Relaxed crystal structures

LaGeNbSe5 (P4/nmm), relaxed in r2SCAN+rVV10:
{"group": "P4/nmm", "origin": 2, "cell": {"a": 5.11, "c": 15.882}, "sites": [["La", "2c", 0.25, 0.25, 0.2769], ["Ge", "2c", 0.25, 0.25, 0.5605], ["Nb", "2a", 0.75, 0.25, 0], ["Se", "2c", 0.25, 0.25, 0.0064], ["Se", "4f", 0.75, 0.25, 0.1582], ["Se", "4f", 0.75, 0.25, 0.3828]]}

LaGeNbSe5 (P21), relaxed in r2SCAN+rVV10:
{"group": "P2_1", "cell": {"a": 7.278, "b": 11.473, "c": 9.775, "beta": 90.2}, "sites": [["La", "2a", 0.7059, 0.83, 0.3541], ["La", "2a", 0.2074, 0.1646, 0.1614], ["Ge", "2a", 0.2615, 0.7966, 0.1284], ["Ge", "2a", 0.7647, 0.1626, 0.3912], ["Nb", "2a", 0.0455, -0.0114, 0.7455], ["Nb", "2a", 0.442, -0.0129, 0.7491], ["Se", "2a", 0.2398, 0.9493, 0.9584], ["Se", "2a", 0.3193, 0.9229, 0.3124], ["Se", "2a", 0.5333, 0.6853, 0.1087], ["Se", "2a", -0.0292, 0.7035, 0.1417], ["Se", "2a", 0.2501, 0.0769, 0.5647], ["Se", "2a", 0.7398, 0.0414, 0.5892], ["Se", "2a", 0.8233, 0.0497, 0.1955], ["Se", "2a", 0.0064, 0.3009, 0.4029], ["Se", "2a", 0.4977, 0.2784, 0.3563], ["Se", "2a", 0.7536, 0.9189, 0.89]]}

LaGeNbSe5 (P1), relaxed in r2SCAN+rVV10:
{"group": "P1", "cell": {"a": 6.954, "b": 12.195, "c": 19.5, "alpha": 88.24, "beta": 94.62, "gamma": 91.18}, "sites": [["La", "1a", 0.959, 0.009, 0.191], ["La", "1a", 0.0211, 0.6191, 0.1232], ["La", "1a", 0.4952, 0.2207, 0.0371], ["La", "1a", 0.4523, 0.3953, 0.268], ["La", "1a", -0.0437, 1.036, 0.8097], ["La", "1a", 0.8944, 0.4257, 0.8781], ["La", "1a", 0.42, 0.8244, 0.964], ["La", "1a", 0.4607, 0.6507, 0.7346], ["Ge", "1a", 0.4059, 0.8971, 0.1556], ["Ge", "1a", 0.5697, 0.728, 0.1814], ["Ge", "1a", 0.9103, 0.3079, 0.2091], ["Ge", "1a", 0.0358, 0.316, 0.0988], ["Ge", "1a", 0.5094, 0.1481, 0.8452], ["Ge", "1a", 0.346, 0.3171, 0.8198], ["Ge", "1a", 0.0051, 0.7361, 0.7915], ["Ge", "1a", 0.8795, 0.7289, 0.902], ["Se", "1a", 0.3454, 0.9641, 0.2603], ["Se", "1a", 0.604, 0.66, 0.0712], ["Se", "1a", 0.1303, 0.8586, 0.0804], ["Se", "1a", 0.8732, 0.7689, 0.2361], ["Se", "1a", 0.6156, 0.983, 0.0793], ["Se", "1a", 0.3475, 0.6303, 0.2465], ["Se", "1a", 0.8554, 0.484, 0.2458], ["Se", "1a", 0.0951, 0.1367, 0.0685], ["Se", "1a", 0.6315, 0.1947, 0.2037], ["Se", "1a", 0.321, 0.4244, 0.1119], ["Se", "1a", 0.1521, 0.2079, 0.2703], ["Se", "1a", 0.8008, 0.4149, 0.032], ["Se", "1a", 0.5704, 0.0799, 0.741], ["Se", "1a", 0.3115, 0.385, 0.9301], ["Se", "1a", 0.7849, 0.1863, 0.9207], ["Se", "1a", 0.042, 0.2765, 0.7653], ["Se", "1a", 0.2999, 0.0619, 0.9217], ["Se", "1a", 0.5683, 0.4156, 0.7551], ["Se", "1a", 0.0599, 0.5599, 0.7549], ["Se", "1a", 0.82, 0.9082, 0.9321], ["Se", "1a", 0.2836, 0.8503, 0.7979], ["Se", "1a", 0.5942, 0.6205, 0.89], ["Se", "1a", 0.7662, 0.8358, 0.7289], ["Se", "1a", 0.1146, 0.6304, 0.969], ["Nb", "1a", 0.2162, 0.1851, 0.502], ["Nb", "1a", 0.7217, 0.1846, 0.5018], ["Nb", "1a", -0.0306, 0.4391, 0.5018], ["Nb", "1a", 0.4708, 0.4364, 0.501], ["Nb", "1a", 0.2135, 0.68, 0.4984], ["Nb", "1a", 0.7259, 0.6809, 0.5003], ["Nb", "1a", -0.0304, 0.9322, 0.5012], ["Nb", "1a", 0.4695, 0.9347, 0.5013], ["Se", "1a", 0.2014, 0.023, 0.4171], ["Se", "1a", 0.7023, 0.0224, 0.4155], ["Se", "1a", -0.0516, 0.2745, 0.4168], ["Se", "1a", 0.4537, 0.2716, 0.4161], ["Se", "1a", 0.2017, 0.5184, 0.4136], ["Se", "1a", 0.7003, 0.5208, 0.4145], ["Se", "1a", -0.0477, 0.7723, 0.4148], ["Se", "1a", 0.454, 0.7722, 0.4169], ["Se", "1a", 0.2383, 0.014, 0.5873], ["Se", "1a", 0.7414, 0.0137, 0.586], ["Se", "1a", -0.0111, 0.2652, 0.5862], ["Se", "1a", 0.4889, 0.2644, 0.5856], ["Se", "1a", 0.2443, 0.5138, 0.5871], ["Se", "1a", 0.738, 0.5138, 0.5876], ["Se", "1a", -0.0062, 0.7621, 0.5859], ["Se", "1a", 0.4865, 0.761, 0.5841]]}

La3Nb5Se13 (C2/m), no spin, relaxed in r2SCAN+rVV10:
{"group": "C2/m", "cell": {"a": 6.035, "b": 17.53, "c": 18.431, "beta": 96.57}, "sites": [["La", "4i", 0.3076, 0, 0.1068], ["La", "8j", 0.2799, 0.3336, 0.105], ["Se", "4i", 0.7801, 0, 0.063], ["Se", "8j", 0.7698, 0.3335, 0.0636], ["Se", "4i", 0.0779, 0, 0.2392], ["Se", "8j", 0.0837, 0.2035, 0.2385], ["Se", "8j", 0.0749, 0.4003, 0.2363], ["Nb", "4i", 0.4443, 0, 0.3288], ["Nb", "8j", 0.4431, 0.1992, 0.3299], ["Nb", "8j", 0.4428, 0.3993, 0.3281], ["Se", "4i", 0.1389, 0, 0.4172], ["Se", "8j", 0.1395, 0.2, 0.4183], ["Se", "8j", 0.1418, 0.4007, 0.4179]]}

LaGeNbSe5 (P-1), relaxed in r2SCAN+rVV10:
{"group": "P-1", "cell": {"a": 7.081, "b": 7.022, "c": 39.005, "alpha": 88.08, "beta": 97.64, "gamma": 120.54}, "sites": [["La", "2i", 0.7073, 0.57, 0.1125], ["La", "2i", 0.3485, 0.8449, 0.0518], ["La", "2i", 0.7998, 0.9361, 0.2642], ["La", "2i", 0.4278, 0.2509, 0.2219], ["Ge", "2i", 0.0395, 0.2333, 0.1123], ["Ge", "2i", 0.026, 0.1814, 0.0524], ["Ge", "2i", 0.1403, 0.6046, 0.276], ["Ge", "2i", 0.0995, 0.5861, 0.2154], ["Se", "2i", 0.3159, 0.1642, 0.1388], ["Se", "2i", 0.1414, 0.6039, 0.1202], ["Se", "2i", 0.6722, 0.9721, 0.1204], ["Se", "2i", 0.7513, 0.2572, 0.0271], ["Se", "2i", 0.9128, 0.8095, 0.0432], ["Se", "2i", 0.3906, 0.441, 0.0434], ["Se", "2i", 0.4278, 0.5233, 0.2888], ["Se", "2i", 0.2365, 0.9715, 0.2886], ["Se", "2i", 0.7879, 0.3284, 0.2887], ["Se", "2i", 0.8159, 0.6649, 0.1955], ["Se", "2i", 0.9928, 0.2191, 0.202], ["Se", "2i", 0.4524, 0.8547, 0.2027], ["Nb", "2i", -0.0714, -0.0235, 0.4177], ["Nb", "2i", 0.4279, -0.023, 0.4176], ["Nb", "2i", -0.072, 0.4752, 0.4176], ["Nb", "2i", 0.4299, 0.4772, 0.4176], ["Se", "2i", 0.0608, 0.3, 0.3746], ["Se", "2i", 0.5584, 0.3001, 0.3746], ["Se", "2i", 0.0561, 0.798, 0.3746], ["Se", "2i", 0.5587, 0.8025, 0.3746], ["Se", "2i", 0.133, 0.3218, 0.4603], ["Se", "2i", 0.6323, 0.3218, 0.4604], ["Se", "2i", 0.1314, 0.821, 0.4603], ["Se", "2i", 0.6322, 0.8226, 0.4603]]}

LaGeNbSe5 (P1), relaxed in r2SCAN+rVV10:
{"group": "P1", "cell": {"a": 10.26, "b": 6.084, "c": 20.327, "alpha": 92.8, "beta": 92.82, "gamma": 89.78}, "sites": [["La", "1a", 0.245, 0.25, 0.109], ["La", "1a", 0.7409, 0.2557, 0.0976], ["La", "1a", 0.5285, 0.249, 0.3159], ["La", "1a", 0.2859, 0.7807, 0.4229], ["La", "1a", 0.7839, 0.8115, 0.445], ["La", "1a", 0.9926, 0.7484, 0.2211], ["Ge", "1a", 0.5035, 0.6493, 0.1837], ["Ge", "1a", 0.0263, 0.18, 0.3629], ["Ge", "1a", -0.0088, 0.5685, 0.0461], ["Ge", "1a", 0.5201, 0.4325, 0.5197], ["Ge", "1a", 0.7884, 0.4165, 0.5913], ["Ge", "1a", 0.0447, 0.6804, 0.6545], ["Se", "1a", 0.9943, 0.2662, 0.1772], ["Se", "1a", 0.3576, 0.2925, 0.4443], ["Se", "1a", 0.7298, 0.3297, 0.4698], ["Se", "1a", 0.5408, 0.7839, 0.3584], ["Se", "1a", 0.1745, 0.7592, 0.1032], ["Se", "1a", 0.8102, 0.7644, 0.0954], ["Se", "1a", 0.4865, 0.495, 0.0754], ["Se", "1a", 0.325, 0.5061, 0.24], ["Se", "1a", 0.7011, 0.502, 0.2309], ["Se", "1a", 0.5038, 0.0331, 0.175], ["Se", "1a", 0.0447, 0.0512, 0.4705], ["Se", "1a", 0.2031, 0.0302, 0.3032], ["Se", "1a", 0.8259, 0.0315, 0.3165], ["Se", "1a", 0.0186, 0.5647, 0.3676], ["Se", "1a", 0.5834, 0.2903, 0.6241], ["Se", "1a", 0.5005, 0.808, 0.534], ["Se", "1a", 0.8249, 0.7986, 0.6023], ["Se", "1a", -0.0137, 0.2822, 0.6292], ["Nb", "1a", -0.0197, 0.3421, 0.8552], ["Nb", "1a", 0.314, 0.3544, 0.8565], ["Nb", "1a", 0.6448, 0.3568, 0.8544], ["Nb", "1a", 0.1524, -0.1285, 0.8552], ["Nb", "1a", 0.4775, -0.1385, 0.8534], ["Nb", "1a", 0.8078, -0.1303, 0.8535], ["Se", "1a", -0.0255, 0.6769, 0.7762], ["Se", "1a", 0.3042, 0.6732, 0.7727], ["Se", "1a", 0.6376, 0.6778, 0.772], ["Se", "1a", 0.1409, 0.1785, 0.773], ["Se", "1a", 0.4702, 0.1794, 0.773], ["Se", "1a", 0.8038, 0.1806, 0.7721], ["Se", "1a", -0.0133, 0.7048, 0.9308], ["Se", "1a", 0.3223, 0.7052, 0.9362], ["Se", "1a", 0.6524, 0.7047, 0.9344], ["Se", "1a", 0.1566, 0.2054, 0.9417], ["Se", "1a", 0.4896, 0.1992, 0.9375], ["Se", "1a", 0.8189, 0.2041, 0.9395]]}

LaGeSe3 (P21/c), no spin, relaxed in r2SCAN+rVV10:
{"group": "P2_1/n", "cell": {"a": 9.611, "b": 7.958, "c": 6.951, "beta": 92.36}, "sites": [["La", "4e", 0.2488, 0.3761, 0.9593], ["Ge", "4e", 0.0693, 0.3989, 0.4221], ["Se", "4e", 0.2826, 0.5243, 0.3613], ["Se", "4e", 0.9415, 0.3083, 0.146], ["Se", "4e", 0.0649, 0.1785, 0.6489]]}

LaGeNbSe5 (Pnma), relaxed in r2SCAN+rVV10:
{"group": "Pnma", "cell": {"a": 13.009, "b": 10.987, "c": 11.089}, "sites": [["La", "8d", 0.2015, 0.0345, 0.0649], ["Ge", "4c", 0.417, 0.25, 0.8355], ["Ge", "4c", 0.4774, 0.25, 0.4584], ["Nb", "8d", 0.0456, 0.1131, 0.3769], ["Se", "4c", 0.1243, 0.25, 0.9223], ["Se", "4c", 0.1787, 0.25, 0.2838], ["Se", "4c", 0.3338, 0.25, 0.5834], ["Se", "4c", 0.3872, 0.25, 0.0718], ["Se", "8d", 0.0311, 0.5655, 0.8493], ["Se", "8d", 0.0837, 0.0852, 0.5946], ["Se", "8d", 0.1911, 0.551, 0.324]]}
